Relaxed structures from a DFT study of O on Si's site at the intrinsic stacking fault on (111) in Si (Fd-3m)

They can include metastable forms, forms that only their symmetry keeps from distorting, and reference structures, such as a clean host or a free molecule. Many lattices were held, and may come from another functional. Learned potentials proposed many of the starting structures, and made any amorphous part.

A periodic cell with the fault and a point defect at one site (1 O and 191 Si atoms), relaxed in r2SCAN:
192
Lattice="11.54 -6.6626 0 0 13.3252 0 0 0 25.1684" pbc="T T T"
Si 11.525 -6.654 2.336
Si 5.75 -3.32 2.325
Si 9.602 -3.321 2.34
Si 3.827 0.01 2.337
Si 7.679 0.007 2.331
Si 11.526 0.018 2.345
Si 1.908 3.342 2.335
Si 5.747 3.334 2.345
Si 9.6 3.339 2.335
Si 3.833 6.671 2.331
Si 7.677 6.669 2.34
Si 1.905 10.006 2.337
Si 7.671 -4.429 3.112
Si 11.526 -4.433 3.122
Si 1.905 -1.1 3.128
Si 5.752 -1.1 3.114
Si 9.603 -1.097 3.124
Si 3.819 2.225 3.139
Si 7.676 2.227 3.12
Si 11.522 2.243 3.139
Si 1.909 5.564 3.12
Si 5.751 5.558 3.124
Si 9.602 5.56 3.122
Si 3.828 8.894 3.114
Si 7.651 -4.418 5.465
Si 11.515 -4.429 5.481
Si 1.897 -1.095 5.489
Si 5.741 -1.092 5.468
Si 9.596 -1.089 5.48
Si 3.802 2.226 5.504
Si 7.666 2.23 5.476
Si 11.513 2.257 5.505
Si 1.901 5.57 5.476
Si 5.741 5.559 5.48
Si 9.592 5.567 5.481
Si 3.816 8.899 5.468
Si 9.575 -5.528 6.232
Si 3.824 -2.208 6.26
Si 7.664 -2.195 6.251
Si 11.521 -2.204 6.258
Si 1.871 1.109 6.309
Si 5.739 1.124 6.263
Si 9.592 1.133 6.273
Si 7.669 4.45 6.258
Si 3.815 4.452 6.273
Si 11.515 4.488 6.309
Si 1.896 7.793 6.263
Si 5.733 7.786 6.251
Si 9.531 -5.503 8.581
Si 3.819 -2.205 8.614
Si 7.651 -2.18 8.603
Si 11.519 -2.205 8.609
Si 5.722 1.129 8.617
Si 9.587 1.139 8.629
Si 3.807 4.453 8.629
Si 7.668 4.451 8.609
Si 1.883 7.805 8.617
Si 5.713 7.789 8.602
Si 1.829 1.106 8.692
Si 11.497 4.526 8.693
Si 5.746 -3.317 9.394
Si 9.573 -3.284 9.369
Si 3.801 0.008 9.414
Si 7.657 0.034 9.407
Si 11.512 0.015 9.401
Si 1.887 3.331 9.427
Si 5.743 3.347 9.402
Si 9.599 3.363 9.427
Si 3.799 6.677 9.407
Si 7.63 6.676 9.369
Si 1.893 10.029 9.414
Si 11.368 -6.563 9.509
Si 9.621 -3.323 11.73
Si 7.689 6.655 11.73
Si 5.813 -3.357 11.763
Si 3.899 -0.045 11.78
Si 7.743 0.05 11.777
Si 1.837 3.126 11.789
Si 5.784 3.323 11.771
Si 9.75 3.508 11.789
Si 3.827 6.594 11.777
Si 0.015 6.655 11.771
Si 1.989 9.971 11.78
O 0.763 -0.441 12.329
Si 9.659 -5.577 12.352
Si 3.916 -2.261 12.569
Si 7.722 -2.204 12.555
Si 1.878 0.799 12.624
Si 5.795 1.11 12.571
Si 9.689 1.211 12.558
Si 3.794 4.329 12.558
Si 0.006 4.415 12.553
Si 7.719 4.45 12.553
Si 5.769 7.739 12.555
Si 1.936 7.752 12.571
Si 0.246 11.298 12.625
Si 9.684 -5.591 14.781
Si 3.881 -2.241 14.94
Si 7.724 -2.239 14.923
Si 5.796 1.096 14.939
Si 9.647 1.109 14.928
Si 0.018 4.429 14.923
Si 3.863 4.416 14.928
Si 7.713 4.433 14.923
Si 1.949 7.758 14.94
Si 5.8 7.756 14.923
Si 1.956 1.08 14.965
Si 0.043 11.091 14.966
Si 5.803 -3.35 15.721
Si 9.647 -3.38 15.67
Si 0.018 -0.01 15.736
Si 3.882 -0.023 15.74
Si 7.726 -0.015 15.714
Si 1.939 3.316 15.719
Si 5.793 3.319 15.721
Si 9.639 3.326 15.719
Si 0.023 6.65 15.721
Si 3.876 6.642 15.714
Si 7.751 6.661 15.67
Si 1.961 9.975 15.741
Si 9.636 -3.36 18.041
Si 7.727 6.66 18.041
Si 5.793 -3.345 18.076
Si 0.008 -0.005 18.088
Si 3.871 -0.014 18.089
Si 7.715 -0.011 18.07
Si 1.937 3.318 18.075
Si 5.789 3.322 18.074
Si 9.635 3.327 18.075
Si 3.867 6.649 18.07
Si 0.018 6.651 18.074
Si 1.948 9.98 18.089
Si 9.635 -1.134 18.842
Si 5.799 5.548 18.842
Si 7.716 -4.455 18.853
Si 1.938 -1.119 18.861
Si 5.794 -1.123 18.865
Si 0.013 2.214 18.867
Si 3.863 2.212 18.861
Si 7.712 2.211 18.859
Si 1.941 5.541 18.859
Si 9.629 5.544 18.867
Si 0.016 8.873 18.861
Si 3.87 8.869 18.865
Si 7.704 -4.448 21.212
Si 1.928 -1.113 21.217
Si 5.781 -1.116 21.221
Si 9.625 -1.122 21.205
Si 0.005 2.22 21.223
Si 3.854 2.218 21.217
Si 7.701 2.215 21.216
Si 1.932 5.548 21.216
Si 9.62 5.548 21.223
Si 5.784 5.55 21.205
Si 0.006 8.879 21.217
Si 3.857 8.877 21.221
Si 9.622 -5.555 22.009
Si 3.852 -2.224 22.001
Si 7.703 -2.228 22.002
Si 1.929 1.109 22.003
Si 5.776 1.107 22.004
Si 9.623 1.101 21.997
Si 0.007 4.441 22.007
Si 3.858 4.441 21.997
Si 7.697 4.436 22.007
Si 1.93 7.77 22.004
Si 5.781 7.768 22.002
Si 0.004 11.101 22.003
Si 9.612 -5.55 24.365
Si 3.84 -2.217 24.358
Si 7.692 -2.22 24.359
Si 11.536 -2.214 24.365
Si 1.918 1.114 24.36
Si 5.765 1.112 24.361
Si 9.613 1.11 24.356
Si 3.845 4.445 24.356
Si 7.686 4.441 24.365
Si 11.534 4.444 24.36
Si 1.92 7.776 24.361
Si 5.769 7.774 24.358
Si 11.535 -6.66 25.147
Si 5.764 -3.328 25.139
Si 3.839 0.004 25.148
Si 7.689 0.001 25.144
Si 1.92 3.337 25.145
Si 9.611 3.332 25.145
Si 3.843 6.666 25.144
Si 1.916 9.999 25.148
Si 9.613 -3.327 25.151
Si 11.535 0.009 25.153
Si 5.76 3.331 25.153
Si 7.688 6.664 25.151

A periodic cell with the fault and a point defect at one site (1 O and 191 Si atoms), relaxed in r2SCAN:
192
Lattice="11.54 -6.6626 0 0 13.3252 0 0 0 25.1684" pbc="T T T"
Si 9.614 -3.325 2.339
Si 0 0 2.33
Si 3.853 0 2.34
Si 7.694 0 2.344
Si 1.927 3.337 2.34
Si 9.613 3.326 2.34
Si 3.847 6.663 2.344
Si 7.687 6.662 2.339
Si 1.927 9.989 2.34
Si 5.777 -3.335 2.352
Si 5.764 3.328 2.352
Si 0.001 6.671 2.352
Si 7.704 -4.447 3.139
Si 1.928 -1.113 3.104
Si 5.775 -1.113 3.134
Si 9.618 -1.105 3.134
Si 0.001 2.226 3.104
Si 3.838 2.216 3.14
Si 7.689 2.219 3.134
Si 5.766 5.55 3.134
Si 9.613 5.55 3.104
Si 1.924 5.558 3.134
Si 0.001 8.895 3.14
Si 3.852 8.881 3.134
Si 7.704 -4.448 5.502
Si 1.928 -1.113 5.451
Si 5.775 -1.115 5.492
Si 9.619 -1.104 5.492
Si 0 2.226 5.451
Si 3.836 2.215 5.502
Si 7.687 2.219 5.492
Si 5.766 5.547 5.492
Si 9.613 5.55 5.451
Si 1.922 5.559 5.492
Si 0 8.896 5.503
Si 3.854 8.882 5.492
Si 9.645 -5.568 6.255
Si 3.846 -2.22 6.267
Si 7.704 -2.227 6.28
Si 1.896 1.095 6.255
Si 5.76 1.105 6.28
Si 9.617 1.122 6.28
Si 0.001 4.44 6.267
Si 3.837 4.436 6.28
Si 7.695 4.443 6.267
Si 1.924 7.785 6.28
Si 5.781 7.767 6.28
Si 0 11.137 6.256
Si 9.882 -5.705 8.597
Si 7.75 -2.275 8.632
Si 3.86 -2.229 8.621
O 0.001 0.002 8.641
Si 1.658 0.957 8.597
Si 5.696 1.088 8.632
Si 9.636 1.185 8.632
Si 3.791 4.388 8.632
Si 7.68 4.434 8.621
Si 0 4.457 8.621
Si 1.905 7.848 8.632
Si 5.845 7.751 8.632
Si 0 11.411 8.598
Si 9.705 -3.438 9.418
Si 5.79 -3.343 9.416
Si 3.711 -0.023 9.418
Si 7.694 -0.001 9.411
Si 1.836 3.224 9.418
Si 5.751 3.32 9.416
Si 9.666 3.461 9.418
Si 7.83 6.64 9.418
Si 0.001 6.685 9.416
Si 3.847 6.663 9.411
Si 1.875 10.123 9.418
Si 0 -0.001 11.706
Si 9.629 -3.357 11.788
Si 5.77 -3.332 11.786
Si 3.819 0.001 11.788
Si 7.694 -0.001 11.78
Si 1.911 3.305 11.788
Si 5.771 3.331 11.786
Si 9.633 3.354 11.788
Si 0.001 6.662 11.786
Si 3.847 6.662 11.781
Si 7.722 6.664 11.788
Si 1.908 10.017 11.788
Si 9.657 -5.576 12.582
Si 3.844 -2.22 12.576
Si 7.703 -2.227 12.562
Si 1.883 1.086 12.582
Si 5.76 1.104 12.562
Si 9.617 1.121 12.562
Si 0 4.437 12.576
Si 3.837 4.435 12.562
Si 7.697 4.443 12.576
Si 1.924 7.784 12.562
Si 5.78 7.767 12.562
Si 0 11.149 12.583
Si 3.847 -2.221 14.948
Si 7.698 -2.223 14.939
Si 5.766 1.107 14.939
Si 9.616 1.115 14.939
Si 0 4.441 14.948
Si 3.842 4.439 14.939
Si 7.694 4.441 14.948
Si 1.924 7.777 14.939
Si 5.774 7.769 14.938
Si 9.62 -5.554 14.953
Si 1.921 1.108 14.953
Si 0 11.107 14.953
Si 5.773 -3.333 15.728
Si 9.618 -3.333 15.736
Si 0 0 15.745
Si 3.845 -0.001 15.736
Si 7.694 0 15.726
Si 1.923 3.329 15.736
Si 5.768 3.329 15.728
Si 9.618 3.333 15.737
Si 0.001 6.665 15.728
Si 3.847 6.662 15.726
Si 7.696 6.662 15.736
Si 1.923 9.995 15.737
Si 5.772 -3.332 18.084
Si 9.618 -3.33 18.09
Si 0 0 18.096
Si 3.848 -0.002 18.09
Si 7.694 0 18.083
Si 1.923 3.332 18.09
Si 5.769 3.33 18.084
Si 9.615 3.331 18.09
Si 0 6.664 18.084
Si 3.847 6.662 18.083
Si 7.693 6.661 18.09
Si 1.925 9.993 18.09
Si 7.694 -4.442 18.872
Si 1.925 -1.111 18.877
Si 5.772 -1.112 18.871
Si 9.617 -1.109 18.871
Si 0 2.222 18.877
Si 3.847 2.221 18.872
Si 7.692 2.22 18.871
Si 1.924 5.553 18.871
Si 5.769 5.551 18.871
Si 9.616 5.551 18.876
Si 0 8.883 18.872
Si 3.849 8.883 18.871
Si 7.693 -4.441 21.228
Si 1.925 -1.112 21.232
Si 5.771 -1.111 21.227
Si 9.617 -1.11 21.227
Si 0 2.223 21.232
Si 3.848 2.221 21.228
Si 7.693 2.22 21.228
Si 1.924 5.553 21.227
Si 5.769 5.552 21.228
Si 9.615 5.551 21.232
Si 0 8.882 21.228
Si 3.848 8.883 21.228
Si 9.616 -5.551 22.014
Si 3.85 -2.222 22.016
Si 7.694 -2.22 22.013
Si 1.925 1.111 22.014
Si 5.771 1.11 22.013
Si 9.617 1.11 22.013
Si 0.001 4.445 22.016
Si 3.847 4.442 22.013
Si 7.691 4.44 22.016
Si 1.924 7.773 22.013
Si 5.77 7.773 22.013
Si 0 11.103 22.014
Si 9.614 -5.551 24.369
Si 3.85 -2.222 24.374
Si 7.692 -2.22 24.369
Si 1.926 1.112 24.369
Si 5.772 1.111 24.369
Si 9.617 1.109 24.369
Si 0 4.446 24.373
Si 3.848 4.443 24.369
Si 7.691 4.44 24.373
Si 1.924 7.772 24.369
Si 5.769 7.774 24.369
Si 0 11.102 24.369
Si 0 0 25.146
Si 5.774 -3.333 25.162
Si 9.615 -3.328 25.153
Si 3.851 0.001 25.153
Si 7.694 0 25.156
Si 1.926 3.334 25.153
Si 5.767 3.33 25.162
Si 9.616 3.328 25.153
Si 0.001 6.667 25.162
Si 3.847 6.663 25.156
Si 7.69 6.663 25.153
Si 1.925 9.991 25.153

A periodic cell with the fault and a point defect at one site (1 O and 191 Si atoms), relaxed in r2SCAN:
192
Lattice="11.54 -6.6626 0 0 13.3252 0 0 0 25.1684" pbc="T T T"
Si 5.794 -3.329 -0.002
Si 0.013 6.684 -0.002
Si 9.643 -3.321 2.345
Si 0.022 0.012 2.337
Si 3.867 0.01 2.347
Si 7.713 0.01 2.335
Si 1.943 3.344 2.347
Si 5.795 3.345 2.326
Si 9.641 3.345 2.341
Si 3.865 6.674 2.335
Si 7.718 6.676 2.34
Si 1.946 10.011 2.346
Si 5.811 -3.333 2.364
Si 0.019 6.699 2.365
Si 1.94 -1.097 3.137
Si 5.795 -1.105 3.129
Si 9.638 -1.095 3.125
Si 0.02 2.228 3.136
Si 3.876 2.238 3.119
Si 7.716 2.233 3.117
Si 1.941 5.571 3.129
Si 5.792 5.566 3.117
Si 9.64 5.565 3.123
Si 3.871 8.893 3.125
Si 7.745 -4.445 3.171
Si 0.023 8.929 3.172
Si 1.944 -1.071 5.498
Si 5.799 -1.109 5.486
Si 9.646 -1.093 5.479
Si 0.046 2.217 5.497
Si 3.886 2.242 5.472
Si 7.721 2.231 5.472
Si 1.941 5.575 5.486
Si 5.794 5.568 5.472
Si 9.637 5.562 5.48
Si 3.878 8.898 5.48
Si 7.775 -4.458 5.553
Si 0.028 8.96 5.554
Si 3.863 -2.208 6.261
Si 7.732 -2.218 6.274
Si 1.981 1.142 6.29
Si 5.803 1.118 6.257
Si 9.648 1.133 6.266
Si 0.021 4.448 6.26
Si 7.71 4.45 6.261
Si 3.871 4.464 6.257
Si 1.947 7.803 6.275
Si 5.807 7.786 6.266
Si 9.722 -5.597 6.377
Si 0.015 11.215 6.378
Si 7.762 -2.276 8.623
Si 3.863 -2.194 8.611
Si 1.9 1.096 8.621
Si 5.802 1.094 8.606
Si 9.649 1.126 8.614
Si 0.033 4.44 8.61
Si 7.678 4.43 8.615
Si 3.851 4.475 8.606
Si 5.803 7.79 8.614
Si 1.912 7.857 8.624
Si 11.446 4.683 8.781
Si 9.782 7.568 8.778
Si 9.712 -3.436 9.418
Si 5.789 -3.32 9.399
Si 3.85 0.029 9.364
Si 7.74 -0.024 9.401
Si 1.952 3.318 9.364
Si 5.761 3.324 9.393
Si 9.604 3.35 9.418
Si 7.708 6.639 9.418
Si 0.021 6.67 9.399
Si 3.852 6.712 9.401
Si 1.882 10.125 9.42
O 10.916 6.297 9.696
Si 11.405 6.582 11.485
Si 3.831 -0.005 11.728
Si 1.912 3.318 11.728
Si 9.613 -3.333 11.773
Si 7.673 -0.015 11.768
Si 11.526 -0.008 11.768
Si 5.759 3.323 11.763
Si 9.582 3.298 11.779
Si 7.649 6.646 11.779
Si 3.826 6.651 11.768
Si 1.922 9.989 11.775
Si 5.757 9.984 11.767
Si 1.824 1.052 12.381
Si 11.511 4.432 12.495
Si 9.597 7.75 12.493
Si 3.84 -2.216 12.554
Si 7.679 -2.233 12.559
Si 5.745 1.104 12.551
Si 9.595 1.083 12.568
Si 0.002 4.431 12.553
Si 3.83 4.421 12.551
Si 7.674 4.429 12.572
Si 1.907 7.764 12.56
Si 5.738 7.766 12.568
Si 1.877 1.084 14.812
Si 7.689 -2.229 14.93
Si 11.537 -2.223 14.923
Si 5.757 1.105 14.922
Si 9.607 1.103 14.936
Si 3.835 4.434 14.922
Si 7.68 4.433 14.939
Si 11.526 4.458 14.888
Si 1.914 7.773 14.93
Si 5.759 7.768 14.936
Si 9.625 7.752 14.887
Si 3.843 11.103 14.923
Si 9.616 -3.348 15.697
Si 3.813 0.007 15.677
Si 7.681 -0.006 15.72
Si 11.534 -0.005 15.721
Si 1.913 3.299 15.676
Si 5.757 3.324 15.72
Si 9.615 3.331 15.705
Si 3.836 6.655 15.72
Si 7.693 6.661 15.705
Si 11.536 6.66 15.704
Si 1.909 10.001 15.698
Si 5.763 9.991 15.721
Si 3.831 0.007 18.044
Si 1.92 3.316 18.044
Si 9.616 -3.339 18.059
Si 0.001 0.001 18.066
Si 7.688 -0.002 18.073
Si 11.537 -0.002 18.074
Si 5.766 3.33 18.073
Si 9.62 3.333 18.064
Si 3.842 6.661 18.074
Si 7.696 6.666 18.064
Si 1.915 9.999 18.06
Si 5.766 9.994 18.073
Si 5.757 -1.105 18.847
Si 1.92 5.54 18.847
Si 7.693 -4.44 18.856
Si 1.923 -1.108 18.856
Si 9.614 -1.116 18.853
Si 0.001 2.221 18.856
Si 3.842 2.219 18.853
Si 7.694 2.223 18.854
Si 5.772 5.554 18.854
Si 9.619 5.554 18.852
Si 0 8.884 18.856
Si 3.839 8.886 18.853
Si 7.699 -4.437 21.214
Si 1.932 -1.106 21.218
Si 5.769 -1.105 21.209
Si 9.621 -1.109 21.213
Si 0.007 2.228 21.217
Si 3.85 2.224 21.212
Si 7.7 2.226 21.214
Si 1.927 5.551 21.209
Si 5.777 5.557 21.214
Si 9.625 5.558 21.212
Si 0.006 8.888 21.214
Si 3.849 8.889 21.214
Si 9.624 -5.546 22.002
Si 3.854 -2.218 22.011
Si 7.695 -2.215 21.999
Si 1.93 1.116 22.006
Si 5.775 1.116 22
Si 9.623 1.114 22.001
Si 0.005 4.45 22.011
Si 3.852 4.446 22
Si 7.703 4.449 22.001
Si 1.928 7.774 22
Si 5.775 7.779 22.001
Si 0.008 11.11 22.002
Si 9.632 -5.542 24.36
Si 3.866 -2.217 24.374
Si 7.706 -2.214 24.36
Si 1.938 1.12 24.365
Si 5.782 1.118 24.359
Si 9.63 1.12 24.361
Si 3.858 4.45 24.359
Si 0.013 4.458 24.374
Si 7.711 4.453 24.36
Si 1.935 7.782 24.361
Si 5.784 7.781 24.361
Si 0.016 11.113 24.36
Si 0.015 0.01 25.148
Si 7.707 0.008 25.146
Si 5.787 3.342 25.14
Si 9.635 3.341 25.149
Si 3.86 6.671 25.146
Si 7.71 6.675 25.149
Si 9.63 -3.322 25.153
Si 3.861 0.007 25.156
Si 1.936 3.342 25.155
Si 1.938 10.002 25.154

A periodic cell with the fault and a point defect at one site (1 O and 191 Si atoms), relaxed in r2SCAN:
192
Lattice="11.54 -6.6626 0 0 13.3252 0 0 0 25.1684" pbc="T T T"
Si 0 6.694 0.003
Si 5.768 -3.302 2.333
Si 9.613 -3.292 2.319
Si 0 0.027 2.335
Si 3.835 0.026 2.348
Si 7.689 0.03 2.335
Si 1.927 3.37 2.319
Si 5.772 3.36 2.333
Si 3.851 6.692 2.335
Si 7.704 6.689 2.348
Si 9.621 3.363 2.352
Si 0 6.724 2.371
Si 1.919 10.026 2.352
Si 7.696 -4.407 3.113
Si 1.912 -1.082 3.148
Si 5.765 -1.081 3.122
Si 9.616 -1.073 3.118
Si 0 2.262 3.083
Si 3.844 2.255 3.113
Si 7.693 2.25 3.125
Si 1.924 5.59 3.118
Si 5.775 5.581 3.122
Si 9.629 5.58 3.147
Si 3.848 8.913 3.124
Si 0 8.952 3.198
Si -0.001 2.28 5.424
Si 7.694 -4.386 5.467
Si 1.907 -1.059 5.513
Si 5.758 -1.07 5.478
Si 9.619 -1.057 5.471
Si 3.846 2.277 5.468
Si 7.691 2.26 5.482
Si 1.921 5.606 5.471
Si 5.781 5.592 5.478
Si 9.633 5.604 5.512
Si 3.849 8.922 5.481
Si 0 9.009 5.591
Si 9.632 -5.486 6.238
Si 1.908 1.178 6.237
Si 0 4.49 6.244
Si 3.836 -2.184 6.269
Si 7.692 -2.17 6.253
Si 5.757 1.152 6.26
Si 9.618 1.162 6.274
Si 3.848 4.493 6.254
Si 7.704 4.479 6.269
Si 1.923 7.824 6.274
Si 5.783 7.814 6.259
Si 0 11.256 6.477
Si 9.808 -5.455 8.563
Si 3.833 -2.189 8.621
Si 7.689 -2.192 8.602
Si 5.698 1.138 8.61
Si 9.594 1.128 8.622
Si 1.738 1.21 8.562
Si 0 4.516 8.597
Si 3.853 4.471 8.603
Si 7.709 4.474 8.621
Si 1.95 7.792 8.621
Si 5.843 7.801 8.61
Si 0.002 11.187 8.932
Si 5.774 -3.304 9.399
Si 9.638 -3.279 9.38
Si 3.702 0.044 9.373
Si 7.648 0.018 9.403
Si 9.592 3.323 9.448
Si 1.903 3.385 9.38
Si 5.767 3.359 9.399
Si 0.001 6.708 9.406
Si 3.893 6.683 9.404
Si 7.841 6.707 9.372
Si 1.951 9.985 9.449
O 0.009 12.496 10.002
Si 0.002 13.044 11.601
Si 9.63 -3.379 11.742
Si 3.838 -0.033 11.74
Si 1.911 3.283 11.743
Si 7.703 6.63 11.739
Si 7.682 -0.053 11.77
Si 5.774 3.297 11.767
Si 9.594 3.262 11.811
Si 0.001 6.632 11.776
Si 3.859 6.609 11.77
Si 1.947 9.924 11.812
Si 5.767 9.961 11.767
Si 1.859 1.018 12.436
Si 9.682 7.68 12.435
Si 5.763 1.072 12.549
Si 0 4.403 12.548
Si 5.778 7.735 12.548
Si 7.7 -2.279 12.555
Si 9.6 1.047 12.578
Si 3.841 4.384 12.555
Si 7.689 4.414 12.568
Si 1.941 7.709 12.578
Si 0 10.967 12.649
Si 3.852 11.077 12.569
Si 1.892 1.054 14.848
Si 9.649 7.717 14.847
Si 7.698 -2.262 14.927
Si 5.764 1.077 14.922
Si 9.611 1.069 14.946
Si 0 4.412 14.92
Si 3.843 4.401 14.927
Si 7.689 4.414 14.938
Si 1.93 7.731 14.946
Si 5.776 7.739 14.922
Si 3.852 11.077 14.938
Si 0 11.045 14.994
Si 9.625 -3.387 15.687
Si 3.827 -0.02 15.694
Si 7.685 -0.04 15.722
Si 1.915 3.276 15.687
Si 5.768 3.297 15.72
Si 9.601 3.288 15.742
Si 0 6.628 15.727
Si 3.856 6.623 15.722
Si 7.714 6.643 15.694
Si 1.94 9.951 15.742
Si 5.773 9.96 15.72
Si 0 13.285 15.715
Si 9.619 -3.363 18.052
Si 3.836 -0.013 18.057
Si 7.688 -0.024 18.076
Si 1.921 3.299 18.052
Si 5.77 3.309 18.075
Si 9.609 3.305 18.091
Si 0 6.639 18.078
Si 3.852 6.638 18.076
Si 7.705 6.65 18.056
Si 1.931 9.968 18.091
Si 5.771 9.972 18.075
Si 0 13.307 18.073
Si 9.615 -1.138 18.849
Si 1.925 5.525 18.85
Si 5.759 -1.127 18.851
Si 0 2.203 18.861
Si 3.843 2.203 18.856
Si 7.687 2.197 18.871
Si 5.782 5.535 18.851
Si 9.617 5.535 18.859
Si 0 8.862 18.866
Si 3.853 8.859 18.871
Si 7.697 8.866 18.856
Si 1.923 12.197 18.859
Si 5.761 -1.114 21.211
Si 9.615 -1.118 21.21
Si 0 2.222 21.221
Si 3.844 2.217 21.214
Si 7.69 2.213 21.227
Si 1.925 5.545 21.21
Si 5.779 5.549 21.211
Si 9.618 5.549 21.217
Si 0 8.877 21.221
Si 3.85 8.876 21.227
Si 7.696 8.88 21.214
Si 1.922 12.212 21.217
Si 9.618 -5.554 22.005
Si 7.688 -2.221 21.995
Si 1.922 1.109 22.005
Si 5.764 1.106 22.007
Si 9.617 1.105 22.006
Si 0 4.447 22.008
Si 3.852 4.442 21.995
Si 7.697 4.439 22.008
Si 1.924 7.767 22.006
Si 5.777 7.769 22.007
Si 0 11.101 22.004
Si 3.843 11.101 22.008
Si 9.618 -5.538 24.361
Si 3.842 -2.208 24.366
Si 7.688 -2.205 24.352
Si 1.922 1.124 24.361
Si 5.764 1.121 24.365
Si 9.616 1.124 24.365
Si 0 4.469 24.368
Si 3.852 4.457 24.352
Si 7.699 4.454 24.366
Si 1.924 7.786 24.365
Si 5.776 7.783 24.365
Si 0 11.115 24.362
Si 5.769 -3.316 25.144
Si 9.613 -3.31 25.135
Si 0 0.012 25.147
Si 7.69 0.015 25.146
Si 5.772 3.346 25.144
Si 1.927 3.352 25.135
Si 3.85 6.678 25.146
Si 3.84 0.013 25.157
Si 9.621 3.345 25.158
Si 7.7 6.675 25.157
Si 1.92 10.008 25.158
